Relaxed crystal structures

Zr12Cu12P (F-43m), no spin, relaxed in r2SCAN:
{"group": "F-43m", "cell": {"a": 11.918}, "sites": [["Zr", "24f", 0.3057, 0, 0], ["Zr", "24g", 0.4642, 0.25, 0.25], ["Cu", "16e", 0.8772, 0.8772, 0.8772], ["Cu", "16e", 0.0809, 0.0809, 0.0809], ["Cu", "16e", 0.6727, 0.6727, 0.6727], ["P", "4c", 0.25, 0.25, 0.25]]}

Zr12Cu12O4S (R3m), no spin, relaxed in r2SCAN:
{"group": "R3m", "cell": {"a": 8.462, "c": 20.799}, "sites": [["Zr", "9b", 0.1364, 0.8636, 0.997], ["Zr", "9b", 0.1334, 0.8666, 0.2459], ["Zr", "9b", 0.1835, 0.8165, 0.7835], ["Zr", "9b", 0.2043, 0.7957, 0.5377], ["Cu", "3a", 0, 0, 0.3501], ["Cu", "3a", 0, 0, 0.556], ["Cu", "3a", 0, 0, 0.7597], ["Cu", "9b", 0.1041, 0.8959, 0.6553], ["Cu", "9b", 0.1636, 0.8364, 0.3896], ["Cu", "9b", 0.2264, 0.7736, 0.1263], ["O", "3a", 0, 0, 0.93], ["O", "9b", 0.1716, 0.8284, 0.8919], ["S", "3a", 0, 0, 0.0666]]}

Zr12Cu12O4S (F-43m), no spin, relaxed in r2SCAN:
{"group": "F-43m", "cell": {"a": 11.96}, "sites": [["Zr", "24f", 0.3056, 0, 0], ["Zr", "24g", 0.4611, 0.25, 0.25], ["Cu", "16e", 0.8754, 0.8754, 0.8754], ["Cu", "16e", 0.0793, 0.0793, 0.0793], ["Cu", "16e", 0.6707, 0.6707, 0.6707], ["O", "16e", 0.3796, 0.3796, 0.3796], ["S", "4c", 0.25, 0.25, 0.25]]}
